Relaxed point defects in Zr7O8N4 (P1)

Each is one defect in a periodic cell, named by the atoms that it adds and removes. Nearby atoms may have rearranged, and its site needn't be the most stable one. Unless it was free, the lattice is the bulk crystal's, which may come from another functional.

One interstitial He atom (HeN4O8Zr7), relaxed in r2SCAN with the lattice free:
20
Lattice="6.2308 -0.0129 -0.0146 11.4448 6.1599 -0.0314 11.4321 -1.2782 6.0713" pbc="T T T"
Zr 6.206 0.039 0.016
O 15.2 5.69 0.49
Zr 9.266 1.434 0.653
He 14.368 3.607 0.787
O 7.287 1.603 1.416
Zr 12.121 3.185 1.664
O 10.095 3.105 1.836
O 17.41 5.578 2.001
Zr 15.403 4.958 2.543
N 19.612 4.392 2.822
N 9.43 0.713 2.881
Zr 13.622 0.346 3.331
O 12.1 2.105 3.582
Zr 16.345 2.06 4.363
N 21.862 4.029 4.403
Zr 19.569 3.609 4.741
O 20.557 1.679 5.007
N 13.217 -0.729 5.127
O 16.517 0.558 5.96
O 23.837 2.986 5.967

One interstitial H atom (HN16O32Zr28), relaxed in r2SCAN with the lattice free:
77
Lattice="7.2081 -6.1222 -0.0072 10.4304 4.9258 6.1001 13.6143 8.5924 18.3167" pbc="T T T"
O 8.329 -4.468 1.407
Zr 6.913 -2.931 1.713
O 6 -0.67 2.067
N 8.209 -1.78 2.876
N 3.275 0.741 2.862
Zr 7.421 0.337 3.354
O 5.883 2.061 3.59
N 10.463 -2.187 4.44
Zr 3.94 1.95 4.474
Zr 14.351 -2.558 4.812
N 13.197 -0.721 5.118
O 8.106 1.674 5.094
O 10.322 0.537 5.974
O 5.285 2.933 6.033
O 11.526 2.962 6.024
Zr 11.426 -1.244 6.092
O 15.115 -1.758 6.632
Zr 14.46 0.205 6.769
O 12.525 0.383 7.517
O 9.077 1.884 7.83
Zr 11.14 1.934 7.794
O 15.27 1.872 7.92
O 10.213 4.309 8.078
Zr 8.185 3.653 8.649
Zr 14.385 3.669 8.695
N 14.646 -0.524 9.012
N 12.382 3.146 8.963
Zr 11.656 5.275 9.327
O 17.315 0.856 9.691
Zr 15.339 0.807 10.501
N 14.645 2.797 10.596
Zr 18.597 2.349 10.923
Zr 12.324 2.355 10.939
N 17.455 4.2 11.239
N 11.006 4.287 11.188
O 12.309 6.564 11.226
H 10.634 5.223 11.381
O 16.719 1.728 12.127
O 14.523 5.428 12.136
Zr 15.706 3.686 12.206
O 19.395 3.163 12.734
O 13.011 3.153 12.752
Zr 18.691 5.128 12.87
Zr 12.483 5.118 12.955
O 16.756 5.316 13.615
Zr 15.368 6.865 13.913
O 13.296 6.772 14.007
O 15.399 3.095 14.215
O 21.639 3.075 14.217
Zr 19.594 2.445 14.764
N 17.603 1.893 15.063
N 18.85 4.394 15.112
N 16.623 8.036 15.075
Zr 23.041 4.028 15.547
Zr 16.805 4.007 15.561
O 15.313 5.741 15.801
O 21.503 5.761 15.794
Zr 19.564 5.644 16.64
N 18.836 7.603 16.637
N 12.652 7.662 16.678
Zr 16.573 7.236 17.024
N 22.658 2.974 17.345
O 17.499 5.332 17.341
O 23.703 5.418 17.271
O 19.719 4.225 18.229
O 25.935 4.24 18.151
O 20.889 6.677 18.239
Zr 13.666 8.578 18.299
Zr 19.653 8.487 18.356
O 17.446 8.051 18.832
Zr 23.886 3.911 18.971
O 20.936 10.191 19.731
O 24.704 5.619 19.989
Zr 26.769 5.639 19.997
Zr 23.81 7.339 20.864
N 23.077 9.311 21.227
Zr 23.785 10.606 22.745

One interstitial B atom (BN16O32Zr28), relaxed in r2SCAN with the lattice free:
77
Lattice="7.184 -6.1272 0.0087 10.3312 4.8389 6.1081 13.4438 8.4061 18.4385" pbc="T T T"
O 8.228 -4.484 1.433
Zr 6.859 -2.957 1.754
O 5.916 -0.681 2.277
N 8.128 -1.791 2.929
N 3.144 0.678 2.889
Zr 7.361 0.339 3.477
O 5.808 2.055 3.615
Zr 3.851 1.91 4.45
N 10.35 -2.221 4.482
Zr 14.234 -2.582 4.845
N 13.063 -0.723 5.111
O 8.005 1.65 5.181
O 11.492 2.846 5.97
Zr 11.316 -1.302 6.15
O 10.193 0.487 6.059
O 5.216 2.91 6.07
O 14.996 -1.741 6.642
Zr 14.295 0.204 6.752
O 12.386 0.296 7.551
Zr 11.006 1.937 7.819
O 15.114 1.869 7.78
O 10.219 4.169 7.779
O 8.956 1.804 7.98
Zr 8.224 3.716 8.654
Zr 14.204 3.541 8.785
N 14.522 -0.509 9.053
N 12.243 2.994 9.062
Zr 11.328 5.099 9.408
O 17.133 0.776 9.748
B 9.746 3.636 10.4
Zr 15.224 0.613 10.693
N 14.507 2.607 10.657
Zr 12.211 2.177 11.035
Zr 18.423 2.227 10.981
N 10.801 4.049 11.304
N 17.283 4.06 11.337
O 12.114 6.413 11.255
O 14.356 5.297 12.107
O 16.569 1.589 12.247
Zr 15.503 3.569 12.283
O 12.877 3.047 12.848
O 19.225 3.027 12.815
Zr 12.251 5.01 12.896
Zr 18.499 4.988 12.978
O 16.554 5.173 13.699
O 13.096 6.64 13.953
Zr 15.197 6.779 13.99
O 15.246 2.93 14.293
O 21.476 2.861 14.297
Zr 19.394 2.261 14.822
N 17.414 1.77 15.204
N 18.679 4.231 15.202
N 16.516 7.882 15.192
Zr 22.867 3.848 15.611
Zr 16.631 3.886 15.647
O 21.331 5.526 15.9
O 15.114 5.629 15.857
Zr 19.412 5.507 16.722
N 12.485 7.463 16.716
N 18.904 7.636 16.809
Zr 16.352 7.106 17.131
O 23.501 5.18 17.441
O 17.35 5.256 17.366
N 22.476 2.812 17.457
O 19.51 4.074 18.246
Zr 20.646 2.341 18.273
O 25.666 4.043 18.419
O 20.659 6.489 18.454
Zr 19.468 8.375 18.789
O 17.262 7.875 18.983
Zr 23.618 3.701 19.173
O 20.656 9.938 19.89
Zr 26.466 5.471 20.143
O 24.409 5.401 20.198
Zr 23.527 7.162 21.015
N 22.818 9.107 21.4
Zr 23.54 10.332 22.917

One interstitial S atom (N16O32SZr28), relaxed in r2SCAN with the lattice free:
77
Lattice="-7.2602 6.1774 0.0777 -10.3991 -4.9152 -5.988 13.4517 8.5734 18.189" pbc="T T T"
O -9.334 -3.318 -4.427
Zr -10.718 -1.693 -4.278
O -11.652 0.599 -3.882
N -9.402 -0.454 -3.173
N -14.298 1.873 -3.084
Zr -10.23 1.631 -2.631
O -11.768 3.339 -2.335
Zr -13.797 3.32 -1.568
N -7.245 -0.866 -1.502
Zr -3.271 -1.342 -1.196
N -4.458 0.498 -0.915
O -9.555 2.936 -0.854
O -6.089 4.138 -0.052
Zr -6.216 0.003 0.106
O -7.379 1.788 0.062
O -12.453 4.222 0.06
O -2.512 -0.513 0.63
Zr -3.23 1.454 0.691
O -5.143 1.578 1.501
O -2.441 3.195 1.557
Zr -6.59 3.195 1.744
O -7.343 5.346 1.886
O -8.652 3.111 1.955
Zr -3.192 4.788 2.664
Zr -9.469 4.979 2.758
N -5.227 4.296 2.949
N -3.024 0.774 3.054
Zr -5.871 6.314 3.202
O -0.733 2.745 3.62
S -7.917 6.309 4.455
N -3.142 3.992 4.611
Zr -2.396 2.031 4.703
Zr 0.836 3.635 4.771
O 1.778 1.664 4.867
Zr -5.39 3.532 4.933
N -0.318 5.464 5.13
N -6.619 5.435 5.193
O -3.27 6.72 6.005
O -1.08 2.972 6.18
Zr -2.073 4.996 6.155
O 1.564 4.391 6.648
O -4.763 4.439 6.73
Zr 0.93 6.371 6.805
Zr -5.343 6.41 6.864
O -1.017 6.578 7.537
O -4.523 8.095 7.82
Zr -2.426 8.162 7.84
O 3.906 4.266 8.11
O -2.377 4.357 8.154
Zr 1.809 3.637 8.626
N 1.09 5.584 9.005
N -1.117 9.342 9.001
N -0.168 3.12 9.055
Zr 5.334 5.223 9.42
Zr -0.955 5.225 9.49
O -2.504 7.036 9.691
O 3.773 6.989 9.673
Zr 1.804 6.856 10.512
N 0.983 8.755 10.601
N -5.154 8.87 10.626
Zr -1.212 8.459 10.943
N 4.898 4.17 11.246
O -0.303 6.506 11.172
O 5.931 6.607 11.268
O 1.979 5.413 12.082
O 3.066 7.918 12.128
Zr -4.177 9.818 12.196
Zr 1.782 9.686 12.285
O 8.033 5.459 12.37
O -0.39 9.288 12.766
Zr 6.093 5.082 12.91
O 3.123 11.465 13.618
Zr 8.943 6.831 13.911
O 6.856 6.777 14.162
Zr 6.007 8.635 14.77
N 5.263 10.612 15.098
Zr 5.971 11.816 16.649

One interstitial Cl atom (ClN16O32Zr28, net moment 1 μB), relaxed in r2SCAN with the lattice free:
77
Lattice="7.2434 -6.236 -0.0209 7.2397 1.2193 -6.072 10.4687 5.0152 6.1626" pbc="T T T"
O 15.553 -3.561 -4.825
Zr 14.165 -2.1 -4.569
O 12.097 -1.898 -4.226
O 7.007 0.516 -4.148
N 15.713 -1.128 -3.424
Zr 11.198 0.085 -3.361
N 11.433 -4.355 -3.25
N 9.239 -0.56 -3.212
N 10.306 2.043 -3.237
Zr 9.416 -4.668 -2.787
Zr 8.338 1.529 -2.787
O 14.106 -3.093 -2.602
O 7.912 -2.919 -2.594
Zr 14.495 2.05 -2.377
O 13.121 3.724 -2.443
O 12.442 1.368 -1.971
Zr 12.15 -2.963 -1.809
N 5.222 -0.983 -1.782
N 17.754 -1.028 -1.691
N 11.384 -1.033 -1.557
Zr 11.189 3.073 -1.575
Zr 15.566 -1.413 -1.262
Zr 21.599 -1.19 -1.274
Zr 9.15 -1.413 -1.249
O 10.072 -3.33 -1.075
N 9.127 -5.787 -1.015
N 7.972 0.514 -0.98
N 14.611 0.476 -0.983
N 20.443 0.556 -0.99
O 15.322 3.106 -0.859
O 9.145 2.92 -0.848
O 12.365 -4.428 -0.282
Zr 6.148 0.018 -0.295
O 6.109 -4.499 -0.175
O 7.224 -2.093 -0.223
O 13.607 -1.899 -0.207
Zr 12.625 0.116 -0.248
O 17.59 1.786 -0.177
O 18.804 4.241 -0.077
Zr 18.64 -0.062 -0.031
O 12.469 4.238 0.005
O 11.23 1.75 0.176
O 22.361 -0.473 0.542
Zr 10.339 -4.772 0.635
O 9.712 -0.578 0.594
O 16.4 -0.588 0.551
O 3.91 -0.495 0.58
Zr 15.655 1.421 0.717
Zr 21.698 1.5 0.708
Zr 9.179 1.407 0.799
O 13.636 1.636 1.323
O 19.811 1.709 1.43
O 7.271 1.812 1.525
O 11.157 -3.029 1.587
Zr 13.201 -2.809 1.61
Zr 12.185 3.133 1.712
Zr 18.455 3.27 1.732
O 16.393 3.141 1.788
O 12.26 -0.592 1.881
Cl 6.512 -0.862 2.018
O 18.51 -0.562 2.047
O 10.119 3.07 2.074
Zr 10.295 -1.235 2.51
Zr 15.37 4.941 2.466
Zr 16.516 -1.238 2.588
N 14.494 -1.659 2.811
N 15.732 0.738 2.88
N 13.433 4.348 2.884
N 9.333 0.644 2.995
Zr 13.669 0.348 3.265
O 12.176 2.024 3.596
Zr 10.202 2.096 4.306
Zr 16.426 2.042 4.392
N 9.472 4.093 4.504
Zr 13.453 3.638 4.85
O 14.403 1.742 5.145
Zr 10.545 4.95 6.087

One interstitial Zn atom (N16O32ZnZr28), relaxed in r2SCAN with the lattice free:
77
Lattice="-7.2617 -1.2009 6.0618 0.0244 -7.4411 6.0458 10.4552 4.9262 6.0956" pbc="T T T"
O -0.215 -0.761 1.978
N 3.195 0.652 2.905
Zr 1.147 0.236 3.371
Zr 3.909 2.043 4.34
Zr -1.295 -4.156 4.424
N -1.978 -2.147 4.443
Zr 1.926 -2.624 4.862
O 1.878 1.674 5.099
N 0.813 -0.787 5.215
O -1.114 -5.692 5.936
O -0.008 -3.224 6.034
O 4.098 0.588 5.974
O 5.272 3.012 6.009
Zr -1.014 -1.258 6.114
Zr -7.235 -1.223 6.066
Zr 5.112 -1.201 6.195
O -3.502 -1.718 6.564
O 2.854 -1.733 6.628
Zr 2.041 0.215 6.771
O 1.117 -5.994 7.436
O 6.295 0.343 7.478
O 0.108 0.5 7.511
O -2.454 -4.248 7.683
Zr 4.921 1.977 7.748
Zr -0.284 -4.441 7.772
O 9.035 1.836 7.859
O 2.858 1.904 7.877
O 3.923 -4.371 7.959
O 5.038 -1.916 8.121
O -1.264 -1.701 8.214
Zr -3.465 -2.512 8.494
Zr 8.185 3.704 8.642
Zr 2.952 -2.526 8.664
N 1.13 -3.347 8.778
N -3.05 -6.706 8.94
N 6.201 3.123 8.92
N -5.351 -3.078 8.957
N 8.472 -0.556 8.973
N 2.181 -0.523 8.988
Zr -5.07 -7.06 9.391
Zr 6.444 -0.908 9.422
Zr 0.16 -0.599 9.467
O -0.361 -5.83 9.606
O 4.882 0.839 9.643
O -6.598 -5.353 9.654
O -1.343 0.932 9.692
Zn -1.189 -2.998 9.757
Zr -2.24 -5.405 10.43
N -3.038 -3.31 10.483
Zr 2.95 0.821 10.464
N 2.23 2.786 10.52
N 3.24 -3.417 10.551
Zr 0.963 -3.911 10.855
Zr 7.173 -3.795 10.911
Zr 6.144 2.359 10.859
N -5.418 -8.155 11.136
N -0.293 -1.9 11.121
O 7.099 0.445 11.121
O -4.334 -5.687 11.202
N 6.021 -1.969 11.2
O 0.856 0.52 11.184
O -2.098 -6.876 12.04
O 3.062 -0.687 12.037
O -0.969 -4.404 12.062
Zr 4.232 -2.464 12.147
O 4.277 1.735 12.076
O 1.661 -3.001 12.664
O 7.973 -3.009 12.688
Zr -4.179 -7.199 12.802
Zr 0.993 -1.037 12.797
Zr 7.24 -1.034 12.831
O 5.283 -0.831 13.546
Zr -1.292 -5.399 13.807
Zr 3.831 0.705 13.833
O 4.009 -3.095 14.144
Zr 1.959 -3.713 14.681
N -0.023 -4.245 15.013
